Relaxed surfaces of ZrTi7N8 (Fm-3m)

Miller indices refer to the conventional cell with roughly a = 8.6 Å. A slab's termination, or an adsorbate's site, needn't be the most stable one. Unless it was free, the lattice is the bulk crystal's, which may come from another functional.

A (100) slab with S added as an adsorbate (16 N, 1 S, 14 Ti and 2 Zr atoms), relaxed in r2SCAN with the first 16 atoms held:
33
Lattice="6.0591 0 0 0 6.0591 0 0 0 21.4789" pbc="T T F"
N 3.03 3.03 6.202
N 0 0 6.268
N 3.03 0 6.291
N 0 3.03 6.291
Ti 1.503 1.503 6.424
Ti 4.556 1.503 6.424
Ti 1.503 4.556 6.424
Ti 4.556 4.556 6.424
Ti 0 0 8.444
Ti 3.03 0 8.444
N 1.478 1.478 8.444
N 4.581 1.478 8.444
Ti 0 3.03 8.444
Zr 3.03 3.03 8.444
N 1.478 4.581 8.444
N 4.581 4.581 8.444
N 3.03 0.016 10.575
Ti 1.439 1.503 10.552
Ti 4.62 1.503 10.552
N 0 3.028 10.649
Ti 1.45 4.565 10.553
Ti 4.609 4.565 10.553
N 0 0.003 10.663
N 3.03 3.015 10.651
Ti 3.03 0.021 12.517
Ti 3.03 3.056 12.568
N 1.631 4.546 12.565
N 4.428 4.546 12.565
N 1.532 1.528 12.76
N 4.527 1.528 12.76
Ti 0 3.019 12.848
Zr 0 5.97 13.071
S 0 4.199 14.909

A (100) slab with S added as an adsorbate (16 N, 1 S, 14 Ti and 2 Zr atoms), relaxed in r2SCAN with the first 16 atoms held:
33
Lattice="6.0591 0 0 0 6.0591 0 0 0 21.4789" pbc="T T F"
N 3.03 3.03 6.202
N 0 0 6.268
N 3.03 0 6.291
N 0 3.03 6.291
Ti 1.503 1.503 6.424
Ti 4.556 1.503 6.424
Ti 1.503 4.556 6.424
Ti 4.556 4.556 6.424
Ti 0 0 8.444
Ti 3.03 0 8.444
N 1.478 1.478 8.444
N 4.581 1.478 8.444
Ti 0 3.03 8.444
Zr 3.03 3.03 8.444
N 1.478 4.581 8.444
N 4.581 4.581 8.444
N 0 0 10.595
N 3.03 0 10.598
Ti 1.455 1.455 10.563
Ti 4.604 1.456 10.563
N 0 3.03 10.598
Ti 1.456 4.604 10.563
Ti 4.604 4.604 10.563
N 3.029 3.029 10.665
Ti 3.029 0 12.575
Ti 0 3.029 12.575
Ti 3.029 3.029 12.581
N 1.552 1.552 12.677
N 4.505 1.553 12.674
N 1.553 4.505 12.674
N 4.505 4.505 12.671
Zr 6.056 6.056 13.285
S 6.04 6.04 15.535

A (100) slab (24 N, 21 Ti and 3 Zr atoms), relaxed in r2SCAN with the first 16 atoms held:
48
Lattice="6.0591 0 0 0 6.0591 0 0 0 25.7633" pbc="T T F"
Ti 0 0 11.784
Ti 3.03 0 11.784
N 1.478 1.478 11.784
N 4.581 1.478 11.784
Ti 0 3.03 11.784
Zr 3.03 3.03 11.784
N 1.478 4.581 11.784
N 4.581 4.581 11.784
N 0 0 13.874
N 3.03 0 13.927
Ti 1.515 1.515 13.927
Ti 4.544 1.515 13.927
N 0 3.03 13.927
Ti 1.515 4.544 13.927
Ti 4.544 4.544 13.927
N 3.03 3.03 13.979
Zr 0 0 7.512
N 1.553 1.553 7.468
N 4.506 1.553 7.468
N 1.553 4.506 7.468
N 4.506 4.506 7.468
Ti 3.03 3.03 7.65
Ti 3.03 0 7.675
Ti 0 3.03 7.675
N 0 0 9.636
N 3.03 3.03 9.592
N 3.03 0 9.651
Ti 1.507 1.507 9.673
Ti 4.552 1.507 9.673
N 0 3.03 9.651
Ti 1.507 4.552 9.673
Ti 4.552 4.552 9.673
Zr 0 0 16.047
Ti 3.03 0 16.037
Ti 0 3.03 16.037
Ti 3.03 3.03 16.046
N 1.553 1.553 16.075
N 4.506 1.553 16.075
N 1.553 4.506 16.075
N 4.506 4.506 16.075
Ti 1.529 1.529 18.074
Ti 4.531 1.529 18.074
Ti 1.529 4.531 18.074
Ti 4.531 4.531 18.074
N 3.03 0 18.222
N 0 3.03 18.222
N 3.03 3.03 18.241
N 0 0 18.296
